Relaxed structures from a DFT study of the reaction H2(g) + Cl* → H* + HCl(g) (exchange with a surface group; the two bonds swap partners) at a surface Si atom on Cl-covered Si(001)-2×1, strained by −3.0% in its plane

They can include metastable forms and reference structures, such as a clean host or a free molecule. Learned potentials proposed many of the starting structures, and made any amorphous part.

A slab (Cl16H34Si112), relaxed in r2SCAN+rVV10 with the first 64 atoms held:
162
Lattice="14.9135 0 0 0 14.9135 0 0 0 27.5" pbc="T T F"
H 1.864 0.753 6
H 5.593 0.753 6
H 9.321 0.753 6
H 13.049 0.753 6
H 1.864 2.975 6
H 5.593 2.975 6
H 9.321 2.975 6
H 13.049 2.975 6
H 1.864 4.482 6
H 5.593 4.482 6
H 9.321 4.482 6
H 13.049 4.482 6
H 1.864 6.704 6
H 5.593 6.704 6
H 9.321 6.704 6
H 13.049 6.704 6
H 1.864 8.21 6
H 5.593 8.21 6
H 9.321 8.21 6
H 13.049 8.21 6
H 1.864 10.432 6
H 5.593 10.432 6
H 9.321 10.432 6
H 13.049 10.432 6
H 1.864 11.938 6
H 5.593 11.938 6
H 9.321 11.938 6
H 13.049 11.938 6
H 1.864 14.16 6
H 5.593 14.16 6
H 9.321 14.16 6
H 13.049 14.16 6
Si 1.864 1.864 6.993
Si 5.593 1.864 6.993
Si 9.321 1.864 6.993
Si 13.049 1.864 6.993
Si 1.864 5.593 6.993
Si 5.593 5.593 6.993
Si 9.321 5.593 6.993
Si 13.049 5.593 6.993
Si 1.864 9.321 6.993
Si 5.593 9.321 6.993
Si 9.321 9.321 6.993
Si 13.049 9.321 6.993
Si 1.864 13.049 6.993
Si 5.593 13.049 6.993
Si 9.321 13.049 6.993
Si 13.049 13.049 6.993
Si 0 1.864 8.38
Si 3.728 1.864 8.38
Si 7.457 1.864 8.38
Si 11.185 1.864 8.38
Si 0 5.593 8.38
Si 3.728 5.593 8.38
Si 7.457 5.593 8.38
Si 11.185 5.593 8.38
Si 0 9.321 8.38
Si 3.728 9.321 8.38
Si 7.457 9.321 8.38
Si 11.185 9.321 8.38
Si 0 13.049 8.38
Si 3.728 13.049 8.38
Si 7.457 13.049 8.38
Si 11.185 13.049 8.38
Si 3.756 0 9.768
Si 7.429 0 9.768
Si 11.213 0 9.768
Si 14.886 0 9.768
Si 3.756 3.728 9.768
Si 7.429 3.729 9.768
Si 11.213 3.728 9.768
Si 14.886 3.728 9.768
Si 3.756 7.457 9.768
Si 7.429 7.457 9.768
Si 11.213 7.457 9.768
Si 14.886 7.457 9.768
Si 3.756 11.185 9.768
Si 7.429 11.185 9.768
Si 11.213 11.185 9.768
Si 14.886 11.185 9.768
Si 1.864 0 11.092
Si 9.321 0 11.091
Si 1.864 3.728 11.092
Si 9.321 3.728 11.092
Si 1.864 7.457 11.092
Si 9.321 7.457 11.092
Si 1.864 11.185 11.091
Si 9.321 11.185 11.091
Si 5.593 0 11.219
Si 13.049 0 11.219
Si 5.592 3.728 11.22
Si 13.049 3.728 11.219
Si 5.593 7.457 11.219
Si 13.049 7.457 11.219
Si 5.593 11.185 11.219
Si 13.049 11.185 11.219
Si 1.864 1.864 12.452
Si 9.321 1.864 12.452
Si 1.864 5.592 12.452
Si 9.321 5.593 12.452
Si 1.864 9.321 12.452
Si 9.321 9.321 12.452
Si 1.864 13.049 12.452
Si 9.321 13.049 12.452
Si 5.593 1.864 12.638
Si 13.049 1.864 12.638
Si 5.593 5.593 12.638
Si 13.049 5.592 12.638
Si 5.593 9.321 12.638
Si 13.05 9.321 12.638
Si 5.593 13.049 12.638
Si 13.049 13.05 12.638
Si 0.07 1.864 13.94
Si 3.659 1.865 13.94
Si 7.527 1.864 13.94
Si 11.115 1.864 13.94
Si 0.07 5.592 13.94
Si 3.658 5.593 13.94
Si 7.527 5.592 13.94
Si 11.115 5.593 13.94
Si 0.07 9.321 13.94
Si 3.659 9.321 13.94
Si 7.527 9.321 13.94
Si 11.116 9.321 13.94
Si 0.07 13.049 13.94
Si 3.658 13.05 13.94
Si 7.527 13.049 13.94
Si 11.115 13.049 13.94
Si 0.666 0 15.194
Si 3.062 0 15.194
Si 8.123 0 15.194
Si 10.519 0 15.194
Si 0.666 3.728 15.194
Si 3.062 3.729 15.194
Si 8.123 3.728 15.194
Si 10.52 3.729 15.194
Si 0.666 7.457 15.194
Si 3.063 7.457 15.194
Si 8.123 7.457 15.194
Si 10.52 7.457 15.194
Si 0.666 11.185 15.194
Si 3.063 11.185 15.194
Si 8.123 11.185 15.194
Si 10.52 11.186 15.194
Cl 3.771 0.002 17.123
Cl 7.415 -0.001 17.123
Cl 11.228 0 17.123
Cl 14.871 -0.001 17.123
Cl 3.77 3.728 17.123
Cl 7.415 3.729 17.123
Cl 11.23 3.729 17.122
Cl 14.87 3.727 17.123
Cl 3.773 7.458 17.122
Cl 7.415 7.454 17.123
Cl 11.227 7.457 17.123
Cl 14.871 7.457 17.123
Cl 3.772 11.185 17.123
Cl 7.413 11.186 17.122
Cl 11.227 11.187 17.123
Cl 14.873 11.184 17.123
H 9.006 9.33 19.445
H 9.629 9.301 19.847

A slab (Cl16H34Si112), relaxed in r2SCAN+rVV10 with the first 64 atoms held:
162
Lattice="14.9135 0 0 0 14.9135 0 0 0 27.5" pbc="T T F"
H 1.864 0.753 6
H 5.593 0.753 6
H 9.321 0.753 6
H 13.049 0.753 6
H 1.864 2.975 6
H 5.593 2.975 6
H 9.321 2.975 6
H 13.049 2.975 6
H 1.864 4.482 6
H 5.593 4.482 6
H 9.321 4.482 6
H 13.049 4.482 6
H 1.864 6.704 6
H 5.593 6.704 6
H 9.321 6.704 6
H 13.049 6.704 6
H 1.864 8.21 6
H 5.593 8.21 6
H 9.321 8.21 6
H 13.049 8.21 6
H 1.864 10.432 6
H 5.593 10.432 6
H 9.321 10.432 6
H 13.049 10.432 6
H 1.864 11.938 6
H 5.593 11.938 6
H 9.321 11.938 6
H 13.049 11.938 6
H 1.864 14.16 6
H 5.593 14.16 6
H 9.321 14.16 6
H 13.049 14.16 6
Si 1.864 1.864 6.993
Si 5.593 1.864 6.993
Si 9.321 1.864 6.993
Si 13.049 1.864 6.993
Si 1.864 5.593 6.993
Si 5.593 5.593 6.993
Si 9.321 5.593 6.993
Si 13.049 5.593 6.993
Si 1.864 9.321 6.993
Si 5.593 9.321 6.993
Si 9.321 9.321 6.993
Si 13.049 9.321 6.993
Si 1.864 13.049 6.993
Si 5.593 13.049 6.993
Si 9.321 13.049 6.993
Si 13.049 13.049 6.993
Si 0 1.864 8.38
Si 3.728 1.864 8.38
Si 7.457 1.864 8.38
Si 11.185 1.864 8.38
Si 0 5.593 8.38
Si 3.728 5.593 8.38
Si 7.457 5.593 8.38
Si 11.185 5.593 8.38
Si 0 9.321 8.38
Si 3.728 9.321 8.38
Si 7.457 9.321 8.38
Si 11.185 9.321 8.38
Si 0 13.049 8.38
Si 3.728 13.049 8.38
Si 7.457 13.049 8.38
Si 11.185 13.049 8.38
Si 3.757 0 9.768
Si 7.429 0 9.768
Si 11.212 0 9.767
Si 14.887 0 9.768
Si 3.76 3.73 9.771
Si 7.425 3.73 9.771
Si 11.209 3.727 9.764
Si 14.89 3.727 9.763
Si 3.759 7.457 9.771
Si 7.427 7.457 9.771
Si 11.212 7.457 9.765
Si 14.887 7.457 9.765
Si 3.76 11.184 9.771
Si 7.425 11.184 9.771
Si 11.209 11.187 9.763
Si 14.89 11.187 9.763
Si 1.865 0 11.092
Si 9.321 0 11.092
Si 1.866 3.728 11.09
Si 9.32 3.728 11.091
Si 1.864 7.457 11.091
Si 9.322 7.457 11.091
Si 1.865 11.186 11.09
Si 9.32 11.186 11.091
Si 5.593 0 11.221
Si 13.049 0 11.218
Si 5.593 3.739 11.234
Si 13.049 3.717 11.204
Si 5.593 7.456 11.231
Si 13.049 7.457 11.213
Si 5.593 11.175 11.234
Si 13.049 11.197 11.203
Si 1.86 9.322 12.45
Si 9.325 9.322 12.45
Si 1.865 1.864 12.451
Si 9.321 1.864 12.452
Si 1.86 5.592 12.45
Si 9.325 5.592 12.451
Si 1.865 13.049 12.452
Si 9.321 13.049 12.452
Si 5.593 1.866 12.64
Si 13.049 1.863 12.635
Si 13.049 5.578 12.611
Si 13.049 9.336 12.61
Si 5.593 13.048 12.64
Si 13.049 13.051 12.635
Si 5.593 5.603 12.667
Si 5.592 9.31 12.666
Si 0.069 1.863 13.938
Si 3.657 1.866 13.941
Si 7.528 1.865 13.941
Si 11.116 1.864 13.938
Si 0.053 5.579 13.921
Si 11.133 5.579 13.922
Si 0.052 9.335 13.92
Si 11.132 9.335 13.922
Si 3.657 13.048 13.942
Si 7.528 13.048 13.941
Si 0.069 13.05 13.938
Si 11.117 13.05 13.938
Si 3.636 5.607 13.956
Si 7.549 5.607 13.957
Si 3.635 9.307 13.956
Si 7.549 9.308 13.956
H 5.593 7.507 15.09
Si 0.665 0 15.193
Si 3.061 0 15.194
Si 8.124 0 15.194
Si 10.521 0 15.193
Si 0.659 3.728 15.193
Si 3.055 3.729 15.194
Si 8.13 3.729 15.194
Si 10.526 3.728 15.193
Si 0.582 7.457 15.17
Si 2.957 7.457 15.212
Si 8.228 7.457 15.212
Si 10.602 7.458 15.171
Si 0.659 11.186 15.193
Si 3.056 11.185 15.195
Si 8.13 11.185 15.195
Si 10.526 11.186 15.193
H 5.592 7.412 15.831
Cl 3.769 0.001 17.123
Cl 7.417 -0.001 17.124
Cl 11.23 0.001 17.121
Cl 14.87 -0.001 17.121
Cl 3.772 3.731 17.121
Cl 7.414 3.73 17.121
Cl 11.234 3.734 17.122
Cl 14.864 3.732 17.121
Cl 11.324 7.458 17.092
Cl 14.77 7.457 17.089
Cl 3.771 11.183 17.122
Cl 7.414 11.183 17.122
Cl 11.234 11.182 17.122
Cl 14.864 11.18 17.12
Cl 3.471 7.454 17.212
Cl 7.712 7.455 17.211
